Relaxed structures: MgSe0.1875Te0.8125/CdS0.3125Se0.125Te0.5625 on MgSe0.1875Te0.8125(001)

Each layer is strained to the substrate's lattice, and an alloy is one quasirandom cell.

Bulk CdS0.3125Se0.125Te0.5625, strained in its (001) plane (16 Cd, 5 S, 2 Se and 9 Te atoms), relaxed in r2SCAN+rVV10:
32
Lattice="8.9873 0 0 0 8.9873 0 0 0 12.2239" pbc="T T T"
Cd 0.163 0.016 0.58
Cd 0.105 4.485 0.572
Cd 4.321 0.166 0.727
Cd 4.385 4.33 0.73
Te 6.778 0.049 2.149
S 2.195 0.048 2.161
Te 6.784 4.446 2.163
Se 2.195 4.456 2.205
Cd 2.237 6.821 3.501
Cd 2.149 2.176 3.622
Cd 6.735 6.734 3.761
Cd 6.851 2.256 3.897
Se 0.092 2.282 5.314
Te 4.422 2.272 5.315
Te 0.075 6.715 5.316
Te 4.407 6.707 5.313
Cd 0.015 0.109 6.808
Cd 0.164 4.391 6.946
Cd 4.483 8.981 6.943
Cd 4.317 4.487 7.069
Te 2.199 0.035 8.541
Te 6.788 0.047 8.536
S 2.196 4.438 8.523
Te 6.777 4.449 8.506
Cd 2.092 6.579 9.925
Cd 2.235 2.387 10.082
Cd 6.921 6.734 10.135
Cd 6.749 2.259 10.281
S 0.07 2.261 11.489
S 4.423 2.258 11.468
S 0.088 6.731 11.515
Te 4.434 6.731 11.489

A superlattice of the two layers (24 Cd, 24 Mg, 6 S, 9 Se and 33 Te atoms), relaxed in r2SCAN:
96
Lattice="8.9873 0 0 0 8.9873 0 0 0 37.3734" pbc="T T T"
Mg 0.033 4.379 0.75
Mg 0.143 0.104 0.884
Mg 4.47 4.47 0.888
Mg 4.349 0.034 1.025
Te 6.784 0.045 2.395
Te 6.79 4.445 2.425
Se 2.198 0.049 2.467
Te 2.202 4.453 2.465
Mg 2.212 6.858 3.869
Mg 2.128 2.137 4.012
Mg 6.771 6.761 3.97
Mg 6.87 2.216 4.115
Te 4.463 2.204 5.532
Te 4.457 6.784 5.507
Se 0.042 2.201 5.568
Te 0.037 6.78 5.572
Mg 0.028 4.377 6.992
Mg 0.114 0.111 7.122
Mg 4.479 4.497 7.075
Mg 4.376 8.986 7.202
Te 6.76 0.014 8.637
Te 6.768 4.482 8.649
Se 2.225 0.017 8.652
Te 2.228 4.482 8.673
Mg 2.232 6.864 10.137
Mg 2.248 2.129 10.161
Mg 6.743 2.231 10.281
Mg 6.747 6.759 10.26
Te 0.041 2.204 11.844
Te 4.457 2.209 11.837
Te 0.037 6.783 11.834
Te 4.452 6.788 11.837
Mg 0.013 4.498 13.397
Mg 4.48 4.488 13.411
Mg 4.387 0.019 13.536
Mg 0.103 8.981 13.521
Se 2.234 0.026 14.996
Te 6.749 0.023 15.035
Te 2.238 4.476 15.032
Te 6.75 4.469 15.037
Mg 2.262 6.873 16.444
Mg 2.128 2.122 16.536
Mg 6.722 6.749 16.625
Mg 6.871 2.234 16.717
Se 0.072 2.2 18.093
Te 4.434 2.2 18.089
Te 0.065 6.784 18.114
Te 4.423 6.784 18.169
Cd 0.135 4.405 19.625
Cd 0.127 0.085 19.765
Cd 4.356 4.456 19.75
Cd 4.35 0.039 19.882
Te 6.777 4.448 21.21
S 2.201 0.041 21.302
Te 6.771 0.044 21.35
Se 2.201 4.459 21.297
Cd 2.209 6.81 22.641
Cd 2.184 2.186 22.751
Cd 6.758 6.683 22.894
Cd 6.823 2.309 23.022
Se 0.089 2.294 24.42
Te 4.41 6.696 24.432
Te 4.421 2.281 24.476
Te 0.074 6.708 24.476
Cd 0.01 0.127 25.938
Cd 0.162 4.377 26.091
Cd 4.49 8.965 26.076
Cd 4.313 4.501 26.219
Te 2.199 0.036 27.68
Te 6.79 0.048 27.683
S 2.193 4.441 27.671
Te 6.775 4.452 27.652
Cd 2.095 6.581 29.078
Cd 2.236 2.389 29.23
Cd 6.922 6.733 29.286
Cd 6.744 2.263 29.43
S 0.068 2.277 30.643
S 4.421 2.278 30.628
S 0.088 6.718 30.669
Te 4.436 6.717 30.652
Cd 0.173 0.017 31.933
Cd 0.084 4.487 31.989
Cd 4.305 0.169 32.084
Cd 4.405 4.33 32.153
S 2.191 0.051 33.534
Te 6.779 0.05 33.468
Te 6.788 4.444 33.631
Se 2.193 4.454 33.607
Cd 2.243 6.827 34.895
Cd 2.135 2.172 35.018
Cd 6.726 6.802 35.156
Cd 6.875 2.175 35.291
Te 4.425 2.201 36.686
Te 0.075 6.782 36.705
Te 4.406 6.792 36.73
Se 0.096 2.195 36.763
